Relaxed structures: I4/mmm Ba2ZnN2(001) on P63/mmc MoTe2(0001)

3 cells of Ba2ZnN2(001) on 5 of MoTe2(0001), with [1-10] along [1-100]; the film is strained by +4.8% and +0.8% in the plane and −1.2% along its normal. The learned potential PET-MAD placed the film on the substrate, for up to three pairs of terminations. DFT then relaxed up to 6 Å on each side of the interface, with the rest of the substrate held and the rest of the film rigid, and the same atoms of each slab alone.

The interface (24 Ba, 20 Mo, 24 N, 40 Te and 12 Zn atoms), relaxed in r2SCAN+rVV10:
120
Lattice="0 6.1415 0 -8.8645 -3.0708 0 0 0 64.8" pbc="T T F"
Te -7.097 -2.047 6.693
Te -5.324 1.024 6.693
Te -1.778 1.024 6.693
Te -3.551 4.094 6.693
Te -0.005 4.094 6.693
Mo -5.326 -1.023 8.483
Mo -7.099 2.048 8.483
Mo -3.553 2.048 8.483
Mo -0.007 2.048 8.483
Mo -1.78 5.119 8.483
Te -7.098 -2.047 10.277
Te -5.325 1.024 10.277
Te -1.779 1.024 10.277
Te -3.552 4.094 10.277
Te -0.006 4.094 10.277
Te -5.319 -1.024 13.755
Te -7.092 2.047 13.755
Te -3.546 2.047 13.755
Te 0 2.047 13.755
Te -1.773 5.118 13.755
Mo -7.092 -2.047 15.55
Mo -5.319 1.024 15.55
Mo -1.773 1.024 15.55
Mo -3.546 4.094 15.55
Mo 0 4.094 15.55
Te -5.319 -1.024 17.345
Te -7.092 2.047 17.345
Te -3.546 2.047 17.345
Te 0 2.047 17.345
Te -1.773 5.118 17.345
Te -7.092 -2.047 20.874
Te -5.319 1.024 20.874
Te -1.773 1.024 20.874
Te -3.546 4.094 20.874
Te 0 4.094 20.874
Mo -5.319 -1.024 22.669
Mo -7.092 2.047 22.669
Mo -3.546 2.047 22.669
Mo 0 2.047 22.669
Mo -1.773 5.118 22.669
Te -7.092 -2.047 24.465
Te -5.319 1.024 24.465
Te -1.773 1.024 24.465
Te -3.546 4.094 24.465
Te 0 4.094 24.465
Te -8.851 -1.059 27.947
Te -3.538 2.014 27.947
Te -5.309 -1.056 27.959
Te -7.073 2.014 27.951
Te -1.762 5.082 27.953
Mo -8.842 0.988 29.745
Mo -1.766 0.996 29.744
Mo -7.085 -2.084 29.752
Mo -5.304 0.995 29.755
Mo -3.538 4.055 29.752
Te -5.309 -1.067 31.536
Te -7.081 2.005 31.542
Te -3.522 2.013 31.546
Te -0.002 2.019 31.531
Te -1.752 5.094 31.517
Ba -7.866 -2.385 34.832
Ba -4.946 0.7 34.811
Ba -2.006 3.735 34.855
N -8.155 0.116 35.362
N -2.295 0.098 35.376
N -5.201 3.2 35.359
Zn -7.963 0.767 37.025
Zn -2.064 0.756 37.03
Zn -5.008 3.842 37.026
N -7.869 1.182 38.797
N -1.953 1.183 38.798
N -4.913 4.252 38.799
Ba -7.934 -2.158 38.861
Ba -4.979 0.913 38.858
Ba -2.022 3.982 38.864
Ba -7.924 0.964 41.315
Ba -2.014 0.964 41.315
Ba -4.969 4.035 41.315
N -7.925 -2.112 41.476
N -4.97 0.959 41.476
N -2.015 4.029 41.476
Zn -7.924 -2.109 43.3
Zn -4.969 0.962 43.3
Zn -2.014 4.032 43.3
N -7.923 -2.109 45.125
N -4.968 0.962 45.125
N -2.014 4.033 45.125
Ba -7.923 0.964 45.285
Ba -2.014 0.964 45.285
Ba -4.968 4.035 45.285
Ba -7.924 -2.107 47.694
Ba -4.969 0.964 47.694
Ba -2.014 4.035 47.694
N -7.925 0.959 47.855
N -2.015 0.959 47.855
N -4.97 4.029 47.855
Zn -7.924 0.962 49.679
Zn -2.014 0.962 49.679
Zn -4.969 4.032 49.679
N -7.923 0.962 51.504
N -2.014 0.962 51.504
N -4.968 4.033 51.504
Ba -7.923 -2.107 51.663
Ba -4.968 0.964 51.663
Ba -2.014 4.035 51.663
Ba -7.925 0.964 54.054
Ba -2.015 0.964 54.054
Ba -4.97 4.034 54.054
N -7.928 -2.109 54.179
N -4.973 0.961 54.179
N -2.018 4.032 54.179
Zn -7.917 -2.108 55.998
Zn -4.962 0.963 55.998
Zn -2.007 4.034 55.998
N -7.905 -2.103 57.804
N -4.95 0.968 57.804
N -1.996 4.038 57.804
Ba -7.906 0.971 58.139
Ba -1.996 0.971 58.139
Ba -4.951 4.041 58.139

The strained slab of I4/mmm Ba2ZnN2(001) alone (24 Ba, 24 N and 12 Zn atoms), relaxed in r2SCAN+rVV10:
60
Lattice="0 6.1415 0 -8.8645 -3.0708 0 0 0 38.4" pbc="T T F"
Ba -7.916 -2.332 7.645
Ba -4.959 0.738 7.644
Ba -2.013 3.809 7.642
N -7.71 0.191 7.971
N -1.812 0.195 7.968
N -4.76 3.268 7.968
Zn -7.883 0.789 9.675
Zn -1.975 0.79 9.675
Zn -4.929 3.861 9.675
N -7.972 1.186 11.444
N -2.061 1.185 11.444
N -5.016 4.256 11.444
Ba -7.922 -2.148 11.593
Ba -4.967 0.923 11.593
Ba -2.011 3.994 11.593
Ba -7.927 0.966 14
Ba -2.017 0.966 14
Ba -4.972 4.037 14
N -7.928 -2.11 14.161
N -4.973 0.961 14.161
N -2.018 4.032 14.161
Zn -7.927 -2.107 15.985
Zn -4.972 0.964 15.985
Zn -2.017 4.035 15.985
N -7.926 -2.106 17.81
N -4.971 0.964 17.81
N -2.017 4.035 17.81
Ba -7.926 0.966 17.97
Ba -2.017 0.966 17.97
Ba -4.972 4.037 17.97
Ba -7.927 -2.105 20.379
Ba -4.972 0.966 20.379
Ba -2.017 4.037 20.379
N -7.928 0.961 20.54
N -2.018 0.961 20.54
N -4.973 4.032 20.54
Zn -7.927 0.964 22.364
Zn -2.017 0.964 22.364
Zn -4.972 4.035 22.364
N -7.926 0.964 24.189
N -2.017 0.964 24.189
N -4.971 4.035 24.189
Ba -7.926 -2.104 24.349
Ba -4.972 0.966 24.349
Ba -2.017 4.037 24.349
Ba -7.928 0.966 26.739
Ba -2.018 0.966 26.739
Ba -4.973 4.036 26.739
N -7.931 -2.107 26.864
N -4.976 0.964 26.864
N -2.021 4.034 26.864
Zn -7.92 -2.106 28.683
Zn -4.965 0.965 28.683
Zn -2.01 4.036 28.683
N -7.909 -2.101 30.489
N -4.954 0.97 30.489
N -1.999 4.04 30.489
Ba -7.909 0.973 30.824
Ba -2 0.973 30.824
Ba -4.954 4.043 30.824
